Relaxed structures from a DFT study of an interstitial N2 molecule in amorphous In-Ga-Zn oxide (In:Ga:Zn = 5:1:3)

They can include metastable forms and reference structures, such as a clean host or a free molecule. Learned potentials proposed many of the starting structures, and made any amorphous part.

A periodic cell (Ga8In40N2O96Zn24), relaxed in r2SCAN:
170
Lattice="12.9606 0 0 0 12.9606 0 0 0 12.9606" pbc="T T T"
O 10.469 2.235 0.106
O 2.072 4.804 0.431
In 2.255 6.963 0.407
Zn 8.007 11.743 0.426
In 11.499 0.377 0.529
In 6.593 4.047 0.532
Zn 11.199 3.95 0.719
O 4.548 10.319 0.658
O 8.942 9.924 0.825
O 0.511 0.9 0.862
Ga 3.658 3.571 0.869
O 4.771 5.094 0.9
O 6.694 7.689 0.853
O 10.523 5.792 1.053
O 6.468 12.748 1.23
Zn 0.93 11.832 1.327
O 9.82 12.341 1.326
O 5.32 2.484 1.355
O 2.866 12.584 1.462
O 11.671 9.004 1.567
Zn 3.048 9.523 1.71
O 0.691 6.768 1.818
Ga 10.435 10.516 1.883
Zn 11.713 7.039 1.996
O 12.482 3.579 2.065
O 3.514 7.547 2.054
Zn 1.896 1.367 2.165
Zn 5.442 11.292 2.232
In 1.13 4.736 2.323
O 7.321 4.91 2.321
In 5.445 6.463 2.311
In 7.855 8.791 2.375
O 2.755 3.136 2.474
Zn 9.221 5.503 2.489
O 1.504 10.409 2.597
Zn 9.443 0.656 2.724
O 11.977 11.321 2.709
In 6.033 1.204 2.842
O 11.267 1.224 3.085
O 8.021 1.764 3.328
O 4.037 10.197 3.343
O 8.87 7.166 3.44
O 9.508 9.901 3.404
O 6.819 10.422 3.358
In 12.848 9.399 3.482
Ga 11.661 2.941 3.566
O 6.257 7.759 3.707
In 2.845 11.905 3.665
O 1.333 0.478 3.788
Zn 7.432 3.651 3.813
O 10.22 4.151 3.764
O 4.943 12.733 3.78
In 2.665 7.169 3.93
O 11.717 7.5 3.942
O 4.42 5.686 4.12
In 3.96 3.673 4.246
O 1.631 5.377 4.194
O 5.768 2.7 4.409
In 11.733 12.468 4.361
O 9.613 12.604 4.561
In 5.303 9.362 4.715
O 1.147 8.256 4.848
In 10.067 8.417 4.839
In 8.278 11.007 4.82
O 12.929 2.868 4.921
Zn 8.348 1.02 5.186
In 7.527 6.848 5.183
O 11.587 9.991 5.244
Ga 1.102 1.403 5.378
O 2.516 2.873 5.43
O 7.719 4.749 5.388
O 3.808 8.063 5.523
Zn 12.661 7.053 5.623
O 8.041 9.003 5.553
In 9.888 4.753 5.707
O 3.072 12.292 5.698
In 5.111 12.544 5.945
O 7.244 12.541 5.919
N 10.793 2.296 5.955
In 1.12 4.422 5.968
O 12.768 12.942 6.048
O 9.539 6.794 6.245
O 12.133 5.296 6.312
In 4.445 6.169 6.37
O 8.328 2.313 6.517
O 5.483 10.452 6.506
O 4.618 4.118 6.638
N 11.063 1.564 6.727
In 6.426 3.105 6.762
O 2.334 6.215 6.837
O 6.255 7.038 6.838
In 2.111 8.521 6.837
O 1.214 10.419 6.793
Ga 12.426 9.936 6.878
O 5.133 1.346 7.144
O 1.729 1.387 7.184
Zn 3.479 2.455 7.165
Zn 7.205 9.578 7.234
O 12.834 8.15 7.363
In 1.861 12.233 7.432
O 8.742 10.734 7.489
O 9.89 4.347 7.753
Zn 7.962 12.465 7.846
Zn 11.651 12.858 7.938
O 11.522 10.922 8.121
O 1.088 4.112 8.166
In 11.948 4.534 8.341
In 9.519 6.501 8.387
In 9.095 2.433 8.502
O 3.614 12.08 8.541
O 9.623 0.36 8.649
O 3.172 8.92 8.568
Ga 9.934 10.165 8.734
In 4.708 10.344 8.714
O 7.004 2.874 8.842
O 10.324 8.389 8.755
In 2.307 5.754 8.892
O 6.438 9.19 8.936
O 11.864 2.553 8.961
In 6.25 7.159 8.971
O 6.417 12.233 9.011
O 0.385 12.912 8.98
In 1.073 2.039 9.073
O 4.405 6.199 9.103
In 4.836 0.665 9.226
O 3.35 2.192 9.251
O 7.821 5.861 9.326
O 11.223 6.025 9.6
In 12.306 8.021 9.557
O 1.243 7.207 9.869
O 9.38 2.957 10.524
In 7.373 4.067 10.504
O 0.398 9.83 10.493
O 9.846 10.645 10.497
Zn 9.797 12.577 10.51
In 2.369 8.868 10.583
Zn 3.819 3.228 10.791
O 2.688 4.876 10.753
In 0.129 11.899 10.807
O 4.07 10.159 10.887
Zn 6.801 11.92 10.87
In 11.465 2.545 11.037
Ga 4.423 5.964 11.003
O 0.714 2.513 11.098
O 5.368 4.393 11.227
O 6.088 7.233 11.17
O 11.473 0.373 11.271
O 5.101 0.065 11.365
O 1.986 12.555 11.49
O 9.082 7.626 11.732
O 11.989 7.746 11.666
O 8.329 12.884 11.747
Zn 1.047 4.357 11.751
In 10.66 6.218 11.82
O 3.626 7.41 11.845
Zn 8.898 9.561 11.782
O 11.979 4.5 11.909
O 7.041 10.323 11.914
Zn 8.8 1.774 12.11
O 7.06 2.509 12.178
In 5.393 9.024 12.161
Zn 1.717 1.321 12.308
O 8 5.124 12.31
Ga 7.532 6.888 12.297
In 3.66 11.792 12.371
O 3.353 2.368 12.48
In 12.731 9.315 12.698
Zn 5.746 1.176 12.802
O 1.824 9.008 12.898
O 12.533 11.387 12.882

A periodic cell (Ga8In40N2O96Zn24), relaxed in HSE06:
170
Lattice="12.9606 0 0 0 12.9606 0 0 0 12.9606" pbc="T T T"
O 10.5 2.22 0.079
O 2.082 4.823 0.429
In 2.262 6.972 0.42
Zn 8.033 11.755 0.426
In 11.506 0.352 0.457
In 6.598 4.041 0.552
O 4.542 10.314 0.633
Zn 11.232 3.937 0.716
O 8.944 9.943 0.835
O 0.495 0.892 0.864
Ga 3.662 3.576 0.868
O 4.789 5.083 0.931
O 6.708 7.674 0.88
O 10.539 5.784 1.055
O 6.486 12.746 1.238
O 5.319 2.47 1.34
Zn 0.931 11.834 1.333
O 9.858 12.356 1.328
O 2.864 12.577 1.456
O 11.682 9.024 1.561
Zn 3.045 9.534 1.713
O 0.69 6.755 1.802
Ga 10.44 10.521 1.891
Zn 11.721 7.055 1.998
O 12.497 3.58 2.085
O 3.505 7.546 2.073
Zn 1.89 1.371 2.159
Zn 5.445 11.293 2.219
In 1.137 4.743 2.312
O 7.337 4.892 2.324
In 5.44 6.467 2.322
In 7.862 8.781 2.37
O 2.757 3.15 2.47
Zn 9.227 5.51 2.496
O 1.501 10.42 2.616
Zn 9.468 0.679 2.726
O 11.971 11.318 2.743
In 6.032 1.211 2.833
O 11.26 1.25 3.173
O 8.012 1.755 3.33
O 4.045 10.216 3.331
O 6.812 10.389 3.336
O 8.863 7.178 3.449
O 9.503 9.898 3.398
In 12.844 9.418 3.496
Ga 11.676 2.966 3.594
O 6.247 7.739 3.731
In 2.857 11.917 3.662
O 1.393 0.51 3.804
Zn 7.426 3.654 3.834
O 10.251 4.185 3.784
O 4.957 12.745 3.779
In 2.647 7.159 3.932
O 11.707 7.529 3.943
O 4.392 5.669 4.117
In 3.954 3.659 4.237
O 1.593 5.393 4.186
O 5.752 2.703 4.385
In 11.694 12.468 4.38
O 9.587 12.583 4.552
In 5.281 9.352 4.698
O 1.146 8.263 4.84
In 10.059 8.433 4.838
In 8.248 10.999 4.779
O 12.927 2.883 4.96
Zn 8.317 1.004 5.181
In 7.534 6.861 5.199
O 11.582 9.979 5.258
Ga 1.089 1.417 5.38
O 2.519 2.906 5.445
O 7.753 4.77 5.382
O 3.794 8.056 5.507
Zn 12.655 7.066 5.618
O 8.053 9.02 5.555
In 9.901 4.801 5.706
O 3.097 12.248 5.696
In 5.119 12.534 5.936
O 7.239 12.504 5.914
N 10.756 2.301 5.959
In 1.124 4.438 5.967
O 12.763 12.946 6.031
O 12.143 5.311 6.319
In 4.446 6.158 6.335
O 9.544 6.819 6.264
O 8.281 2.276 6.538
O 5.468 10.436 6.48
N 11.029 1.554 6.702
O 4.644 4.119 6.653
In 6.414 3.09 6.801
O 2.353 6.213 6.834
O 6.243 7.011 6.833
In 2.103 8.524 6.821
O 1.21 10.419 6.796
Ga 12.426 9.934 6.885
O 5.127 1.326 7.148
O 1.737 1.376 7.172
Zn 3.485 2.455 7.165
Zn 7.189 9.605 7.232
O 12.844 8.155 7.365
In 1.868 12.229 7.407
O 8.725 10.719 7.561
O 9.9 4.345 7.737
Zn 7.966 12.465 7.853
Zn 11.662 12.851 7.944
O 11.517 10.917 8.123
O 1.092 4.122 8.157
In 11.953 4.531 8.327
In 9.534 6.498 8.401
In 9.082 2.451 8.502
O 3.599 12.045 8.538
O 9.62 0.386 8.649
O 3.136 8.908 8.559
In 4.669 10.307 8.694
O 10.343 8.376 8.78
Ga 9.945 10.149 8.761
O 7.023 2.925 8.852
In 2.311 5.763 8.882
O 6.384 9.17 8.912
O 11.886 2.562 8.951
In 6.242 7.146 8.962
O 6.414 12.259 9.019
O 0.406 12.907 8.97
In 1.073 2.038 9.056
O 4.399 6.217 9.118
In 4.801 0.622 9.224
O 3.353 2.165 9.255
O 7.83 5.889 9.334
O 11.234 6.01 9.594
In 12.314 8.005 9.556
O 1.242 7.199 9.863
O 9.394 2.966 10.513
In 7.364 4.09 10.517
O 0.409 9.825 10.495
O 9.855 10.64 10.516
Zn 9.799 12.57 10.497
In 2.36 8.85 10.581
O 2.684 4.876 10.73
Zn 3.808 3.228 10.788
In 0.154 11.887 10.788
O 4.048 10.143 10.875
Zn 6.803 11.92 10.869
In 11.473 2.549 11.014
Ga 4.412 5.965 11.001
O 0.711 2.507 11.079
O 11.493 0.364 11.234
O 5.357 4.399 11.221
O 6.086 7.25 11.179
O 5.088 0.056 11.376
O 1.985 12.544 11.5
Zn 1.063 4.346 11.748
O 11.987 7.76 11.658
O 8.338 12.891 11.746
In 10.686 6.227 11.836
O 3.614 7.401 11.847
O 9.091 7.606 11.77
Zn 8.902 9.547 11.794
O 11.98 4.498 11.903
O 7.041 10.311 11.899
Zn 8.811 1.79 12.087
In 5.389 9.039 12.128
O 7.071 2.523 12.189
Zn 1.704 1.314 12.301
O 7.962 5.124 12.314
Ga 7.523 6.889 12.308
In 3.655 11.783 12.363
O 3.319 2.392 12.483
In 12.736 9.316 12.694
Zn 5.785 1.161 12.797
O 1.814 8.996 12.902
O 12.548 11.382 12.868
